Relaxed crystal structures

Mg3AlN (Pm-3m), relaxed in r2SCAN:
{"group": "Pm-3m", "cell": {"a": 4.297}, "sites": [["Mg", "3c", 0, 0.5, 0.5], ["Al", "1a", 0, 0, 0], ["N", "1b", 0.5, 0.5, 0.5]]}
